Relaxed structures: Ba0.5Sr0.5Sn0.5Ti0.5O3/BaTiO3 on SrZrO3(001)

Each layer is strained to the substrate's lattice, and an alloy is one ordered cell. In a superlattice, the layers' middles were held while the interfaces relaxed.

Bulk Ba0.5Sr0.5Sn0.5Ti0.5O3, strained in its (001) plane, started from a⁻a⁻c⁻ tilts (Ba0.5Sr0.5Sn0.5Ti0.5O3), relaxed in r2SCAN:
{"group": "P-1", "cell": {"a": 5.812, "b": 5.812, "c": 7.936, "alpha": 90.0, "beta": 90.0, "gamma": 90.0}, "sites": [["Ba", "2i", 0.5, 0, 0.25], ["O", "2i", 0.0013, 0.0001, 0.7437], ["O", "2i", 0.2404, 0.249, 0.4992], ["O", "2i", 0.2407, 0.7513, 0.4993], ["O", "2i", 0.251, 0.7405, 0.0007], ["O", "2i", 0.2513, 0.2593, 0.0008], ["O", "2i", 0.4981, 0.4999, 0.7564], ["Sn", "1a", 0, 0, 0], ["Sn", "1h", 0.5, 0.5, 0.5], ["Sr", "2i", 0.0004, 0.5, 0.75], ["Ti", "1b", 0, 0, 0.5], ["Ti", "1e", 0.5, 0.5, 0]]}

A superlattice of the two layers (18 Ba, 72 O, 6 Sn, 6 Sr and 18 Ti atoms), relaxed in r2SCAN:
120
Lattice="5.812 0 0 0 5.812 0 0.0004 0.0004 47.2915" pbc="T T T"
Sn 5.807 0 0.041
Ti 2.892 2.905 0.037
O 1.476 1.502 0.06
O 4.339 1.494 0.054
O 1.476 4.31 0.06
O 4.34 4.318 0.055
Ba 2.907 0 2.016
O 2.918 2.906 1.965
Sr 5.802 2.907 2.038
O 0.004 0.001 2.066
Ti 0 0 3.99
O 1.398 1.45 3.991
O 4.417 1.448 3.993
Sn 2.907 2.906 3.989
O 1.398 4.363 3.991
O 4.417 4.364 3.992
O 0.001 5.811 5.913
Ba 2.906 0 5.964
Sr 0.003 2.907 5.968
O 2.907 2.907 6.015
Sn 0 0 7.936
O 1.46 1.508 7.935
O 4.353 1.508 7.937
Ti 2.906 2.906 7.936
O 1.459 4.304 7.935
O 4.352 4.305 7.938
Ba 2.906 0 9.92
Sr 0.001 2.906 9.92
O 2.904 2.906 9.87
O 0.002 0.001 9.971
Ti 0 0 11.904
O 1.398 1.447 11.906
O 4.414 1.447 11.903
Sn 2.906 2.906 11.904
O 1.399 4.366 11.905
O 4.414 4.366 11.903
O 5.811 5.811 13.838
Ba 2.906 0 13.888
Sr 0 2.906 13.888
O 2.908 2.907 13.939
Sn 0.002 0 15.875
O 1.461 1.509 15.869
O 4.353 1.507 15.875
Ti 2.908 2.906 15.87
O 1.461 4.302 15.87
O 4.353 4.304 15.875
O 2.907 2.905 17.807
Sr 0.003 2.907 17.852
O 0.014 5.81 17.908
Ba 2.903 5.811 17.855
O 4.421 1.44 19.833
Sn 2.897 2.905 19.838
O 4.422 4.369 19.834
Ti 5.795 0 19.854
O 1.402 1.45 19.854
O 1.402 4.358 19.854
Sr 5.718 2.908 21.799
O 0.023 5.81 21.8
Ba 2.859 5.811 21.811
O 3.025 2.904 21.865
Ti 5.645 0 23.747
O 4.448 1.406 23.749
O 1.506 1.509 23.735
O 1.505 4.299 23.734
O 4.448 4.404 23.749
Ti 2.718 2.904 23.767
O 2.895 2.905 25.723
Ba 5.802 2.906 25.723
O 0.003 5.811 25.732
Ba 2.91 5.811 25.729
Ti 0.173 0 27.685
O 1.378 1.402 27.696
O 4.278 1.505 27.691
Ti 3.071 2.905 27.696
O 4.278 4.306 27.692
O 1.379 4.41 27.696
Ba 2.943 0 29.682
O 5.78 0 29.668
Ba 0.036 2.906 29.68
O 2.875 2.906 29.666
Ti 0 0 31.619
O 1.453 1.453 31.619
O 4.359 1.453 31.62
Ti 2.906 2.906 31.619
O 1.453 4.359 31.619
O 4.359 4.359 31.62
O 0.001 0 33.578
Ba 2.906 0 33.578
Ba 0 2.906 33.578
O 2.906 2.906 33.578
Ti 0 0 35.537
O 1.453 1.453 35.538
O 4.359 1.453 35.537
Ti 2.906 2.906 35.537
O 1.453 4.359 35.538
O 4.359 4.359 35.537
O 0 0 37.496
Ba 2.906 0 37.496
Ba 0 2.906 37.496
O 2.907 2.906 37.496
Ti 0.165 0.001 39.456
O 1.375 1.403 39.461
O 4.284 1.501 39.461
Ti 3.075 2.906 39.467
O 4.284 4.31 39.461
O 1.375 4.411 39.461
Ba 2.9 0 41.416
O 5.81 0.001 41.42
Ba 0 2.907 41.419
O 2.904 2.906 41.416
Ti 5.635 0.001 43.36
O 4.425 1.404 43.375
O 1.527 1.507 43.377
Ti 2.735 2.906 43.386
O 1.528 4.306 43.377
O 4.425 4.41 43.376
O 0.051 0.001 45.295
Ba 2.869 0 45.343
O 2.934 2.906 45.35
Ba 5.767 2.907 45.353
